Relaxed structures from a DFT study of an adlayer of Cp on Ni/Si-terminated NiSi(010) (axes b < a < c)

They can include metastable forms and reference structures, such as a clean host or a free molecule. Learned potentials proposed many of the starting structures, and made any amorphous part.

A slab (C5H5Ni40Si40), relaxed in rev-vdW-DF2 with the first 32 atoms held:
90
Lattice="11.2008 0 0 -5.6004 10.3126 0 0 0 25" pbc="T T F"
Ni 1.742 0.04 6
Ni 7.342 0.04 6
Si -0.473 0.931 6
Si 5.128 0.931 6
Ni 1.058 2.618 6
Ni 6.659 2.618 6
Si 3.273 3.509 6
Si 8.873 3.509 6
Ni 1.742 5.196 6
Ni 7.343 5.196 6
Si -0.473 6.087 6
Si 5.128 6.087 6
Ni 1.058 7.774 6
Ni 6.659 7.774 6
Si -2.328 8.666 6
Si 3.273 8.666 6
Si 2.328 1.647 7.682
Si 7.928 1.647 7.682
Ni -1.058 2.538 7.682
Ni 4.542 2.538 7.682
Si 0.473 4.225 7.682
Si 6.073 4.225 7.682
Ni -1.742 5.117 7.682
Ni 3.858 5.117 7.682
Si -3.273 6.803 7.682
Si 2.328 6.803 7.682
Ni -1.058 7.695 7.682
Ni 4.542 7.695 7.682
Si 0.473 9.382 7.682
Si 6.073 9.382 7.682
Ni -1.742 10.273 7.682
Ni 3.858 10.273 7.682
Ni 1.79 0.054 9.339
Si -0.392 0.984 9.266
Si 8.862 3.562 9.341
Si 5.165 6.033 9.326
Ni 1.02 7.778 9.341
Si -2.319 8.667 9.348
Si 3.178 8.651 9.266
Ni 7.302 0.055 9.359
Si 5.106 0.921 9.384
Ni 6.623 2.627 9.35
Ni 1.088 2.662 9.379
Si 3.294 3.5 9.386
Ni 1.731 5.212 9.411
Ni 7.339 5.209 9.395
Si -0.495 6.086 9.38
Ni 6.691 7.77 9.361
Ni 4.544 7.681 10.791
Ni 3.877 10.298 10.754
Si 6 9.422 10.911
Si 7.957 1.679 10.955
Ni -1.088 2.576 10.959
Ni 3.844 5.112 11.025
Ni -1.088 7.709 11.035
Si 2.346 1.589 11.06
Ni 4.497 2.46 11.145
Si 6.019 4.142 11.065
Si 0.425 4.263 11.068
Ni -1.714 5.167 11.139
Si -3.284 6.819 11.116
Si 2.368 6.895 11.056
Si 0.557 9.273 11.112
Ni -1.698 10.235 11.101
Ni 1.544 0.088 12.532
Ni 7.614 0.068 12.459
Ni 0.96 2.599 12.504
Ni 7.289 5.185 12.543
Ni 1.721 5.308 12.523
Ni 6.455 7.88 12.493
Si 10.572 0.873 12.624
Ni 6.658 2.515 12.573
Si 8.747 3.447 12.64
Si 3.064 3.499 12.625
Si 5.174 6.05 12.609
Si 3.621 8.721 12.622
Si -2.56 8.699 12.651
Si 5.343 0.616 12.819
Si -0.347 6.329 12.765
Ni 1.429 7.918 12.851
C -1.607 8.514 14.291
C -0.578 9.696 14.392
C -0.828 7.171 14.466
C 0.727 8.997 14.661
C 0.584 7.619 14.779
H 1.594 9.542 15.04
H -2.351 8.607 15.1
H 4.763 0.05 15.234
H -1.274 6.512 15.226
H 1.315 6.964 15.258

A slab (C5H5Ni40Si40), relaxed in rev-vdW-DF2 with the first 32 atoms held:
90
Lattice="11.2008 0 0 -5.6004 10.3126 0 0 0 25" pbc="T T F"
Ni 1.742 0.04 6
Ni 7.342 0.04 6
Si -0.473 0.931 6
Si 5.128 0.931 6
Ni 1.058 2.618 6
Ni 6.659 2.618 6
Si 3.273 3.509 6
Si 8.873 3.509 6
Ni 1.742 5.196 6
Ni 7.343 5.196 6
Si -0.473 6.087 6
Si 5.128 6.087 6
Ni 1.058 7.774 6
Ni 6.659 7.774 6
Si -2.328 8.666 6
Si 3.273 8.666 6
Si 2.328 1.647 7.682
Si 7.928 1.647 7.682
Ni -1.058 2.538 7.682
Ni 4.542 2.538 7.682
Si 0.473 4.225 7.682
Si 6.073 4.225 7.682
Ni -1.742 5.117 7.682
Ni 3.858 5.117 7.682
Si -3.273 6.803 7.682
Si 2.328 6.803 7.682
Ni -1.058 7.695 7.682
Ni 4.542 7.695 7.682
Si 0.473 9.382 7.682
Si 6.073 9.382 7.682
Ni -1.742 10.273 7.682
Ni 3.858 10.273 7.682
Si -0.474 0.951 9.336
Ni 1.061 2.629 9.337
Si 8.863 3.515 9.344
Si -0.461 6.098 9.344
Si 5.162 6.065 9.329
Si -2.326 8.673 9.347
Si 3.221 8.676 9.307
Ni 1.747 0.053 9.36
Ni 7.323 0.054 9.381
Si 5.126 0.936 9.354
Ni 6.648 2.626 9.379
Si 3.276 3.513 9.361
Ni 1.746 5.211 9.379
Ni 7.356 5.208 9.358
Ni 1.048 7.793 9.355
Ni 6.682 7.782 9.379
Ni 4.539 7.684 10.887
Si 2.351 1.645 11.03
Ni -1.097 2.538 11.021
Si 0.474 4.169 11.019
Si 6.049 4.236 11.031
Ni -1.722 5.12 11.023
Ni 3.876 5.131 11.029
Ni -1.058 7.707 11.032
Si 6 9.407 10.978
Ni -1.712 10.261 11.036
Ni 3.827 10.278 10.981
Si 7.924 1.638 11.061
Ni 4.52 2.539 11.071
Si -3.229 6.817 11.076
Si 2.332 6.856 11.083
Si 0.493 9.358 11.095
Ni 1.656 0.083 12.493
Ni 1.773 5.199 12.527
Si -0.281 6.079 12.508
Ni 6.633 7.857 12.509
Ni 1.047 2.616 12.569
Ni 6.654 2.655 12.555
Ni 7.319 5.238 12.568
Si 3.401 8.615 12.643
Ni 7.412 0.022 12.707
Si -0.466 0.898 12.688
Si 5.186 0.924 12.667
Si 3.186 3.465 12.696
Si 8.784 3.5 12.675
Si 5.183 6.122 12.66
Si -2.401 8.744 12.713
Ni 1.119 7.838 12.81
C 4.956 0.036 14.356
C -1.342 8.951 14.352
C 0.85 10.076 14.532
C -0.216 7.975 14.587
C 1.007 8.644 14.763
H -0.401 6.994 15.03
H 7.048 0.467 15.124
H 4.537 0.708 15.122
H 1.887 8.213 15.243
H -2.071 8.876 15.178

A slab (C10H10Ni40Si40), relaxed in rev-vdW-DF2 with the first 32 atoms held:
100
Lattice="11.2008 0 0 -5.6004 10.3126 0 0 0 25" pbc="T T F"
Ni 1.742 0.04 6
Ni 7.342 0.04 6
Si -0.473 0.931 6
Si 5.128 0.931 6
Ni 1.058 2.618 6
Ni 6.659 2.618 6
Si 3.273 3.509 6
Si 8.873 3.509 6
Ni 1.742 5.196 6
Ni 7.343 5.196 6
Si -0.473 6.087 6
Si 5.128 6.087 6
Ni 1.058 7.774 6
Ni 6.659 7.774 6
Si -2.328 8.666 6
Si 3.273 8.666 6
Si 2.328 1.647 7.682
Si 7.928 1.647 7.682
Ni -1.058 2.538 7.682
Ni 4.542 2.538 7.682
Si 0.473 4.225 7.682
Si 6.073 4.225 7.682
Ni -1.742 5.117 7.682
Ni 3.858 5.117 7.682
Si -3.273 6.803 7.682
Si 2.328 6.803 7.682
Ni -1.058 7.695 7.682
Ni 4.542 7.695 7.682
Si 0.473 9.382 7.682
Si 6.073 9.382 7.682
Ni -1.742 10.273 7.682
Ni 3.858 10.273 7.682
Si 5.147 0.892 9.334
Ni 1.03 2.62 9.337
Si 3.207 3.49 9.302
Si 8.878 3.513 9.349
Si 5.228 6.104 9.252
Ni 1.013 7.785 9.335
Si 3.207 8.713 9.295
Ni 1.732 0.059 9.396
Ni 7.319 0.058 9.415
Si -0.509 0.941 9.375
Ni 6.68 2.612 9.386
Ni 1.708 5.211 9.38
Ni 7.399 5.215 9.356
Si -0.49 6.064 9.376
Ni 6.712 7.807 9.392
Si -2.306 8.661 9.364
Ni 3.883 5.165 10.797
Ni 4.518 7.702 10.815
Ni 4.539 2.511 10.889
Si 5.994 4.269 10.926
Ni -1.098 2.549 11.032
Si 2.304 6.881 11.005
Si 5.988 9.412 11.001
Ni -1.742 10.239 11.024
Si 7.912 1.626 11.137
Si 2.37 1.711 11.059
Si 0.55 4.102 11.098
Ni -1.689 5.092 11.122
Si -3.211 6.784 11.104
Ni -1.073 7.625 11.076
Si 0.452 9.287 11.096
Ni 3.845 10.286 11.119
Ni 1.986 5.22 12.435
Ni 1.648 0.127 12.474
Ni 6.493 2.704 12.483
Ni 7.138 5.269 12.532
Ni 6.573 7.815 12.473
Si 5.178 0.876 12.611
Si 8.637 3.548 12.639
Si 3.56 3.59 12.646
Si 4.962 6.12 12.646
Si 3.348 8.499 12.633
Si -0.401 1.127 12.742
Si -2.461 8.729 12.696
Ni 1.767 10.252 12.685
Ni 1.384 2.732 12.837
Si -0.232 5.735 12.837
Ni 1.051 7.696 12.831
C 4.919 0.017 14.317
C -1.621 3.328 14.282
C -1.378 8.931 14.318
C -0.871 1.966 14.444
C -0.569 4.486 14.407
C -0.246 7.944 14.539
C 0.81 10.051 14.501
C 0.72 3.757 14.669
C 0.974 8.629 14.738
C 0.55 2.381 14.766
H 7.018 0.456 15.068
H 4.498 0.698 15.074
H 8.835 3.427 15.089
H 1.6 4.279 15.05
H -0.446 7.019 15.078
H 9.872 1.312 15.202
H 1.266 1.701 15.233
H 1.845 8.21 15.245
H -2.089 8.856 15.161
H -0.827 5.121 15.275

A slab (C10H10Ni40Si40), relaxed in rev-vdW-DF2 with the first 32 atoms held:
100
Lattice="11.2008 0 0 -5.6004 10.3126 0 0 0 25" pbc="T T F"
Ni 1.742 0.04 6
Ni 7.342 0.04 6
Si -0.473 0.931 6
Si 5.128 0.931 6
Ni 1.058 2.618 6
Ni 6.659 2.618 6
Si 3.273 3.509 6
Si 8.873 3.509 6
Ni 1.742 5.196 6
Ni 7.343 5.196 6
Si -0.473 6.087 6
Si 5.128 6.087 6
Ni 1.058 7.774 6
Ni 6.659 7.774 6
Si -2.328 8.666 6
Si 3.273 8.666 6
Si 2.328 1.647 7.682
Si 7.928 1.647 7.682
Ni -1.058 2.538 7.682
Ni 4.542 2.538 7.682
Si 0.473 4.225 7.682
Si 6.073 4.225 7.682
Ni -1.742 5.117 7.682
Ni 3.858 5.117 7.682
Si -3.273 6.803 7.682
Si 2.328 6.803 7.682
Ni -1.058 7.695 7.682
Ni 4.542 7.695 7.682
Si 0.473 9.382 7.682
Si 6.073 9.382 7.682
Ni -1.742 10.273 7.682
Ni 3.858 10.273 7.682
Ni 1.751 0.061 9.344
Ni 7.352 0.061 9.344
Si -0.472 0.956 9.347
Si 5.128 0.956 9.347
Ni 1.053 7.766 9.336
Ni 6.654 7.766 9.336
Si -2.349 8.67 9.327
Si 3.251 8.67 9.327
Ni 1.044 2.641 9.365
Ni 6.644 2.641 9.365
Si 3.292 3.533 9.379
Si 8.893 3.533 9.379
Ni 1.726 5.195 9.408
Ni 7.326 5.195 9.408
Si -0.476 6.051 9.36
Si 5.124 6.051 9.36
Si 2.351 1.67 10.993
Si 7.951 1.67 10.992
Si -3.236 6.833 11.035
Si 2.365 6.833 11.035
Ni -1.035 7.661 10.953
Ni 4.565 7.661 10.953
Si 0.421 9.382 10.959
Si 6.021 9.382 10.959
Ni -1.715 10.285 11.001
Ni 3.885 10.285 11.001
Ni -1.117 2.52 11.109
Ni 4.484 2.52 11.109
Si 0.397 4.203 11.067
Si 5.997 4.203 11.067
Ni -1.747 5.114 11.118
Ni 3.853 5.114 11.118
Ni 1.759 0.082 12.398
Ni 7.359 0.083 12.398
Ni 0.99 2.557 12.545
Ni 6.59 2.557 12.544
Ni 1.647 5.273 12.513
Ni 7.247 5.273 12.513
Si -2.365 8.678 12.522
Si 3.235 8.678 12.522
Ni 1.119 7.894 12.573
Ni 6.719 7.894 12.573
Si 3.059 3.505 12.665
Si 8.659 3.505 12.665
Si 5.177 0.707 12.787
Si 10.777 0.707 12.787
Si -0.468 6.24 12.762
Si 5.133 6.24 12.762
C 3.999 8.535 14.25
C -1.602 8.534 14.25
C -0.618 9.739 14.362
C 4.983 9.74 14.361
C -0.818 7.202 14.461
C 4.783 7.202 14.461
C -4.886 9.062 14.455
C 0.714 9.062 14.456
C 0.612 7.672 14.6
C 6.213 7.673 14.599
H -4.011 9.633 14.775
H 1.589 9.633 14.775
H 1.393 7.043 15.032
H 6.993 7.043 15.032
H -2.392 8.612 15.008
H 3.209 8.612 15.008
H 4.791 0.039 15.262
H 10.391 0.039 15.261
H -1.188 6.606 15.31
H 4.413 6.606 15.31

A slab (C10H10Ni40Si40), relaxed in rev-vdW-DF2 with the first 32 atoms held:
100
Lattice="11.2008 0 0 -5.6004 10.3126 0 0 0 25" pbc="T T F"
Ni 1.742 0.04 6
Ni 7.342 0.04 6
Si -0.473 0.931 6
Si 5.128 0.931 6
Ni 1.058 2.618 6
Ni 6.659 2.618 6
Si 3.273 3.509 6
Si 8.873 3.509 6
Ni 1.742 5.196 6
Ni 7.343 5.196 6
Si -0.473 6.087 6
Si 5.128 6.087 6
Ni 1.058 7.774 6
Ni 6.659 7.774 6
Si -2.328 8.666 6
Si 3.273 8.666 6
Si 2.328 1.647 7.682
Si 7.928 1.647 7.682
Ni -1.058 2.538 7.682
Ni 4.542 2.538 7.682
Si 0.473 4.225 7.682
Si 6.073 4.225 7.682
Ni -1.742 5.117 7.682
Ni 3.858 5.117 7.682
Si -3.273 6.803 7.682
Si 2.328 6.803 7.682
Ni -1.058 7.695 7.682
Ni 4.542 7.695 7.682
Si 0.473 9.382 7.682
Si 6.073 9.382 7.682
Ni -1.742 10.273 7.682
Ni 3.858 10.273 7.682
Si -0.421 0.985 9.292
Si 5.21 6.039 9.274
Ni 0.999 7.769 9.32
Ni 6.698 7.775 9.348
Si -2.339 8.688 9.33
Si 3.165 8.683 9.255
Ni 1.77 0.08 9.374
Ni 7.3 0.07 9.385
Si 5.113 0.922 9.382
Ni 6.664 2.625 9.395
Ni 1.06 2.664 9.359
Si 3.251 3.481 9.355
Si 8.9 3.54 9.363
Ni 1.707 5.208 9.403
Ni 7.374 5.193 9.396
Si -0.51 6.053 9.39
Ni 4.536 7.67 10.724
Ni 3.883 10.297 10.835
Ni 3.84 5.141 10.891
Si 5.994 9.388 10.911
Si 7.996 1.703 11.04
Ni -1.045 2.563 11.037
Si 5.994 4.182 11.031
Si 2.352 6.903 11.007
Ni -1.113 7.69 10.994
Si 2.329 1.694 11.095
Ni 4.499 2.483 11.06
Si 0.47 4.215 11.117
Si -3.278 6.782 11.103
Si 0.471 9.271 11.062
Ni -1.744 10.259 11.088
Ni -1.704 5.122 11.204
Ni 7.516 0.006 12.369
Ni 1.582 0.087 12.458
Ni 6.59 2.551 12.54
Ni 7.22 5.197 12.546
Ni 1.781 5.334 12.501
Ni 6.449 7.821 12.459
Si 3.546 8.649 12.543
Si 10.669 0.904 12.603
Si 3.256 3.612 12.626
Si 5.064 6.032 12.633
Si -2.567 8.677 12.616
Si -0.368 6.34 12.722
Si 5.316 0.607 12.796
Ni 1.08 2.711 12.78
Si 8.73 3.487 12.754
Ni 1.379 7.895 12.817
C -1.488 2.918 14.338
C -1.627 8.498 14.266
C 9.94 1.397 14.411
C -0.061 3.429 14.408
C -0.845 7.155 14.442
C -0.604 9.684 14.375
H 0.14 4.485 14.59
C 0.705 8.985 14.627
H 9.1 0.76 14.704
C 0.566 7.607 14.754
C 0.042 1.213 15.047
C 0.766 2.413 14.977
H 1.573 9.53 15.002
H -2.379 8.585 15.069
H 4.74 0.027 15.227
H 9.148 3.259 15.233
H -1.295 6.5 15.206
H 1.302 6.96 15.237
H 0.426 0.26 15.415
H 1.768 2.559 15.379

A slab (C10H10Ni40Si40), relaxed in rev-vdW-DF2 with the first 32 atoms held:
100
Lattice="11.2008 0 0 -5.6004 10.3126 0 0 0 25" pbc="T T F"
Ni 1.742 0.04 6
Ni 7.342 0.04 6
Si -0.473 0.931 6
Si 5.128 0.931 6
Ni 1.058 2.618 6
Ni 6.659 2.618 6
Si 3.273 3.509 6
Si 8.873 3.509 6
Ni 1.742 5.196 6
Ni 7.343 5.196 6
Si -0.473 6.087 6
Si 5.128 6.087 6
Ni 1.058 7.774 6
Ni 6.659 7.774 6
Si -2.328 8.666 6
Si 3.273 8.666 6
Si 2.328 1.647 7.682
Si 7.928 1.647 7.682
Ni -1.058 2.538 7.682
Ni 4.542 2.538 7.682
Si 0.473 4.225 7.682
Si 6.073 4.225 7.682
Ni -1.742 5.117 7.682
Ni 3.858 5.117 7.682
Si -3.273 6.803 7.682
Si 2.328 6.803 7.682
Ni -1.058 7.695 7.682
Ni 4.542 7.695 7.682
Si 0.473 9.382 7.682
Si 6.073 9.382 7.682
Ni -1.742 10.273 7.682
Ni 3.858 10.273 7.682
Si 5.146 0.905 9.339
Si 3.235 3.505 9.307
Si 8.877 3.517 9.349
Ni 7.366 5.205 9.343
Si 5.165 6.079 9.314
Ni 6.664 7.792 9.341
Si 3.234 8.725 9.32
Ni 1.735 0.054 9.385
Ni 7.316 0.063 9.416
Si -0.483 0.94 9.366
Ni 1.054 2.629 9.351
Ni 6.675 2.619 9.384
Ni 1.74 5.209 9.353
Si -0.488 6.092 9.366
Ni 1.025 7.789 9.367
Si -2.324 8.649 9.369
Ni 4.554 2.514 10.92
Ni 4.525 7.719 10.887
Ni -1.046 2.561 11.015
Si 0.491 4.216 11.039
Si 6.035 4.232 10.982
Ni 3.905 5.098 10.963
Si -3.29 6.78 11.039
Si 2.381 6.807 10.958
Si 6.007 9.41 11.003
Ni -1.774 10.257 11.009
Si 2.368 1.706 11.061
Si 7.969 1.683 11.101
Ni -1.723 5.12 11.067
Ni -1.125 7.631 11.135
Si 0.383 9.319 11.078
Ni 3.879 10.305 11.103
Ni 7.32 0.013 12.482
Ni 1.628 0.132 12.504
Ni 1.906 5.233 12.481
Ni 7.175 5.294 12.54
Ni 1.068 7.684 12.533
Ni 6.563 7.823 12.519
Si 5.188 0.934 12.602
Ni 6.614 2.748 12.592
Si 8.723 3.585 12.599
Si 3.191 8.575 12.624
Si -2.544 8.694 12.611
Ni 1.212 2.756 12.682
Si 3.384 3.487 12.662
Si 4.998 6.189 12.659
Si -0.461 1.136 12.784
Si -0.329 5.85 12.795
C 4.231 2.885 14.294
C -1.607 3.437 14.279
C 4.336 1.341 14.362
C 5.707 3.26 14.431
C -0.573 4.606 14.372
H 3.415 0.773 14.537
C -0.859 2.078 14.481
C 0.737 3.886 14.541
C 0.578 2.505 14.681
H 5.953 4.298 14.671
H 1.622 4.418 14.904
H 1.32 1.854 15.148
H 8.828 3.564 15.059
C 5.502 1.09 15.223
C 6.324 2.196 15.191
H 3.663 3.25 15.18
H -0.775 5.248 15.249
H 9.93 1.47 15.302
H 5.746 0.123 15.665
H 7.309 2.251 15.653

A slab (C15H15Ni40Si40), relaxed in rev-vdW-DF2 with the first 32 atoms held:
110
Lattice="11.2008 0 0 -5.6004 10.3126 0 0 0 25" pbc="T T F"
Ni 1.742 0.04 6
Ni 7.342 0.04 6
Si -0.473 0.931 6
Si 5.128 0.931 6
Ni 1.058 2.618 6
Ni 6.659 2.618 6
Si 3.273 3.509 6
Si 8.873 3.509 6
Ni 1.742 5.196 6
Ni 7.343 5.196 6
Si -0.473 6.087 6
Si 5.128 6.087 6
Ni 1.058 7.774 6
Ni 6.659 7.774 6
Si -2.328 8.666 6
Si 3.273 8.666 6
Si 2.328 1.647 7.682
Si 7.928 1.647 7.682
Ni -1.058 2.538 7.682
Ni 4.542 2.538 7.682
Si 0.473 4.225 7.682
Si 6.073 4.225 7.682
Ni -1.742 5.117 7.682
Ni 3.858 5.117 7.682
Si -3.273 6.803 7.682
Si 2.328 6.803 7.682
Ni -1.058 7.695 7.682
Ni 4.542 7.695 7.682
Si 0.473 9.382 7.682
Si 6.073 9.382 7.682
Ni -1.742 10.273 7.682
Ni 3.858 10.273 7.682
Si -0.419 0.974 9.292
Si 8.86 3.527 9.338
Si 5.167 6.04 9.309
Ni 1.014 7.771 9.32
Si -2.344 8.687 9.327
Si 3.192 8.673 9.285
Ni 1.774 0.082 9.372
Ni 7.31 0.073 9.389
Si 5.123 0.919 9.368
Ni 6.654 2.632 9.371
Ni 1.082 2.656 9.38
Si 3.278 3.506 9.354
Ni 1.719 5.21 9.393
Ni 7.348 5.19 9.414
Si -0.509 6.064 9.382
Ni 6.677 7.767 9.366
Ni 4.529 7.665 10.826
Ni 9.465 0.007 10.862
Si 5.976 9.405 10.902
Ni -1.076 2.536 10.982
Ni 4.55 2.489 11.044
Si 0.418 4.206 11.047
Ni 3.849 5.116 10.985
Si 2.35 6.881 11.024
Ni -1.104 7.698 10.987
Si 2.392 1.702 11.097
Si 7.921 1.745 11.098
Si 6.024 4.175 11.074
Si -3.269 6.778 11.09
Si 0.488 9.272 11.053
Ni -1.717 10.266 11.084
Ni -1.737 5.109 11.17
Ni 7.495 0.014 12.387
Ni 1.608 0.085 12.423
Ni 6.515 7.846 12.434
Ni 1.662 5.317 12.46
Si 10.698 0.916 12.601
Si 3.204 3.627 12.635
Ni 7.306 5.172 12.645
Si 5.126 6.086 12.6
Si -2.536 8.686 12.597
Si 3.491 8.691 12.575
Ni 1.073 2.721 12.68
Si 8.855 3.471 12.728
Si -0.427 6.323 12.713
Si 5.319 0.607 12.804
Ni 6.574 2.591 12.821
Ni 1.345 7.878 12.815
C -1.394 2.914 14.322
C 4.192 3.84 14.302
C 4.911 5.225 14.315
C -1.636 8.498 14.262
C 9.978 1.383 14.41
C 0.058 3.371 14.374
C -0.88 7.14 14.436
C -0.595 9.665 14.383
C 5.293 2.832 14.544
C 6.398 4.915 14.491
H 0.273 4.418 14.592
C 0.703 8.943 14.625
H 9.098 0.789 14.682
C 6.526 3.486 14.74
C 0.54 7.565 14.747
C 0.806 2.332 15.033
H 1.579 9.47 15.008
C 0.037 1.18 15.136
H 5.068 1.901 15.065
H 3.453 3.79 15.121
H 7.02 5.617 15.063
H 4.506 5.9 15.086
H -2.397 8.599 15.054
H 9.291 3.289 15.234
H -1.337 6.492 15.201
H 1.261 6.903 15.233
H 7.366 3.046 15.276
H -0.846 10.292 15.26
H 1.814 2.44 15.434
H 0.374 0.223 15.536

A slab (C15H15Ni40Si40), relaxed in rev-vdW-DF2 with the first 32 atoms held:
110
Lattice="11.2008 0 0 -5.6004 10.3126 0 0 0 25" pbc="T T F"
Ni 1.742 0.04 6
Ni 7.342 0.04 6
Si -0.473 0.931 6
Si 5.128 0.931 6
Ni 1.058 2.618 6
Ni 6.659 2.618 6
Si 3.273 3.509 6
Si 8.873 3.509 6
Ni 1.742 5.196 6
Ni 7.343 5.196 6
Si -0.473 6.087 6
Si 5.128 6.087 6
Ni 1.058 7.774 6
Ni 6.659 7.774 6
Si -2.328 8.666 6
Si 3.273 8.666 6
Si 2.328 1.647 7.682
Si 7.928 1.647 7.682
Ni -1.058 2.538 7.682
Ni 4.542 2.538 7.682
Si 0.473 4.225 7.682
Si 6.073 4.225 7.682
Ni -1.742 5.117 7.682
Ni 3.858 5.117 7.682
Si -3.273 6.803 7.682
Si 2.328 6.803 7.682
Ni -1.058 7.695 7.682
Ni 4.542 7.695 7.682
Si 0.473 9.382 7.682
Si 6.073 9.382 7.682
Ni -1.742 10.273 7.682
Ni 3.858 10.273 7.682
Si -0.493 0.939 9.348
Si 5.153 0.915 9.335
Ni 1.048 2.617 9.332
Si 3.238 3.512 9.313
Si 8.866 3.519 9.345
Si 5.19 6.091 9.295
Ni 1.016 7.788 9.332
Si 3.213 8.697 9.303
Ni 1.742 0.053 9.378
Ni 7.322 0.062 9.404
Ni 6.676 2.637 9.405
Ni 1.719 5.218 9.375
Ni 7.373 5.21 9.356
Si -0.498 6.068 9.376
Ni 6.693 7.787 9.403
Si -2.318 8.644 9.362
Ni 4.569 2.542 10.94
Ni 3.887 5.15 10.902
Ni 4.504 7.721 10.893
Si 2.419 1.703 11.024
Ni -1.084 2.521 11.005
Si 0.461 4.135 11.014
Si 6.052 4.306 11.046
Si 2.307 6.897 11.02
Si 5.976 9.427 10.969
Ni -1.722 10.237 10.992
Si 7.904 1.65 11.137
Ni -1.723 5.08 11.127
Si -3.248 6.733 11.126
Ni -1.091 7.619 11.064
Si 0.451 9.286 11.091
Ni 3.82 10.297 11.076
Ni 1.845 5.205 12.325
Ni 1.672 0.114 12.416
Ni 6.61 7.873 12.465
Si 5.179 0.91 12.603
Ni 6.549 2.72 12.615
Si 8.72 3.509 12.642
Si 3.419 3.603 12.629
Si 5.03 6.206 12.571
Si 3.303 8.594 12.643
Si -0.396 1.063 12.693
Ni 1.304 2.713 12.694
Si -2.429 8.739 12.658
Ni 1.743 10.283 12.682
Ni 7.202 5.283 12.762
Si -0.29 5.724 12.847
Ni 1.024 7.696 12.83
C 4.89 0.037 14.303
C -1.533 3.233 14.276
C 4.383 3.989 14.291
C 4.643 5.527 14.326
C -1.394 8.944 14.3
C -0.758 1.888 14.417
C 5.77 3.343 14.43
C -0.522 4.424 14.409
C -0.262 7.962 14.539
C 0.785 10.082 14.493
C 0.794 3.721 14.585
C 0.666 2.336 14.669
C 0.954 8.655 14.727
C 6.67 4.427 14.848
C 6.057 5.664 14.821
H 1.67 4.262 14.949
H 3.881 6.107 14.867
H 6.981 0.478 15.084
H 4.452 0.699 15.067
H 1.42 1.674 15.102
H 5.809 2.447 15.064
H 8.958 3.264 15.109
H 3.745 3.695 15.146
H -0.46 7.04 15.088
H -2.121 8.87 15.13
H 10.026 1.242 15.207
H 6.482 6.588 15.214
H 1.828 8.248 15.24
H 7.636 4.268 15.315
H -0.761 5.025 15.308

A slab (C15H15Ni40Si40), relaxed in rev-vdW-DF2 with the first 32 atoms held:
110
Lattice="11.2008 0 0 -5.6004 10.3126 0 0 0 25" pbc="T T F"
Ni 1.742 0.04 6
Ni 7.342 0.04 6
Si -0.473 0.931 6
Si 5.128 0.931 6
Ni 1.058 2.618 6
Ni 6.659 2.618 6
Si 3.273 3.509 6
Si 8.873 3.509 6
Ni 1.742 5.196 6
Ni 7.343 5.196 6
Si -0.473 6.087 6
Si 5.128 6.087 6
Ni 1.058 7.774 6
Ni 6.659 7.774 6
Si -2.328 8.666 6
Si 3.273 8.666 6
Si 2.328 1.647 7.682
Si 7.928 1.647 7.682
Ni -1.058 2.538 7.682
Ni 4.542 2.538 7.682
Si 0.473 4.225 7.682
Si 6.073 4.225 7.682
Ni -1.742 5.117 7.682
Ni 3.858 5.117 7.682
Si -3.273 6.803 7.682
Si 2.328 6.803 7.682
Ni -1.058 7.695 7.682
Ni 4.542 7.695 7.682
Si 0.473 9.382 7.682
Si 6.073 9.382 7.682
Ni -1.742 10.273 7.682
Ni 3.858 10.273 7.682
Si -0.434 0.945 9.312
Si 3.264 3.518 9.332
Si 8.848 3.525 9.322
Si 5.154 6.077 9.315
Ni 1.023 7.774 9.329
Si 3.226 8.68 9.307
Ni 1.767 0.064 9.383
Ni 7.317 0.067 9.4
Si 5.122 0.917 9.366
Ni 1.078 2.637 9.388
Ni 6.661 2.634 9.362
Ni 1.72 5.211 9.373
Ni 7.348 5.202 9.393
Si -0.509 6.078 9.372
Ni 6.671 7.782 9.377
Si -2.325 8.678 9.352
Ni 4.517 7.681 10.917
Ni 3.859 10.308 10.944
Ni -1.073 2.527 10.955
Ni 4.572 2.539 10.995
Si 0.406 4.211 11.016
Ni 3.866 5.118 10.977
Si 2.356 6.845 11
Si 5.986 9.41 10.961
Si 2.401 1.677 11.086
Si 7.942 1.747 11.103
Si 6.046 4.229 11.053
Ni -1.753 5.099 11.125
Si -3.263 6.782 11.065
Ni -1.095 7.683 11.052
Si 0.477 9.275 11.051
Ni -1.723 10.243 11.113
Ni 7.415 0.045 12.437
Ni 1.684 5.271 12.427
Ni 6.561 7.828 12.448
Ni 1.678 0.046 12.466
Si 5.345 0.909 12.501
Si -0.43 0.947 12.617
Ni 1.092 2.726 12.61
Si 3.231 3.607 12.627
Si 5.132 6.093 12.614
Si 3.322 8.665 12.603
Si 8.909 3.488 12.719
Ni 7.328 5.198 12.655
Si -0.433 6.188 12.695
Ni 1.203 7.811 12.701
Si -2.479 8.607 12.697
Ni 6.641 2.715 12.791
C -1.34 2.907 14.306
C 4.217 3.828 14.302
C 4.918 5.222 14.322
C 9.982 1.367 14.4
C 0.14 3.295 14.384
C 5.331 2.84 14.544
C 6.411 4.935 14.498
C -0.861 6.813 14.472
C -1.819 8.026 14.483
H 9.065 0.802 14.608
H 0.387 4.335 14.61
C 6.557 3.503 14.738
C 0.515 7.448 14.664
H 5.133 1.868 15
H -2.763 7.843 15.019
C 0.319 8.817 15.041
C -1.015 9.155 14.996
H 3.47 3.759 15.113
H 7.016 5.638 15.088
H 4.502 5.889 15.095
H 1.336 6.856 15.079
C -0.029 1.143 15.242
C 0.782 2.254 15.162
H 9.354 3.291 15.22
H -1.131 6.059 15.232
H 7.409 3.066 15.259
H 1.128 9.489 15.332
H -1.441 10.126 15.252
H 1.776 2.338 15.602
H 0.235 0.186 15.694
